Relaxed structures from a DFT study of gaseous RhClBr; name: bromochlororhodium

They can include metastable forms and fragments. An ion may have rearranged or come apart. Learned potentials proposed many of the starting structures.

The neutral form of RhClBr (1 Br, 1 Cl and 1 Rh atoms, quartet), relaxed in ωB97X-D3(BJ):
3
pbc="F F F"
Rh -0.036 0.009 0.021
Cl -1.867 0.52 1.145
Br 1.903 -0.529 -1.167

The cation of RhClBr (1 Br, 1 Cl and 1 Rh atoms, charge +1, triplet), relaxed in ωB97X-D3(BJ):
3
pbc="F F F"
Rh -0.736 -0.1 0.662
Cl -0.681 -0.392 -1.426
Br 1.418 0.492 0.764

The anion of RhClBr (1 Br, 1 Cl and 1 Rh atoms, charge -1, triplet), relaxed in ωB97X-D3(BJ):
3
pbc="F F F"
Rh -0.033 0.01 0.021
Cl -1.954 0.528 1.214
Br 1.987 -0.538 -1.234
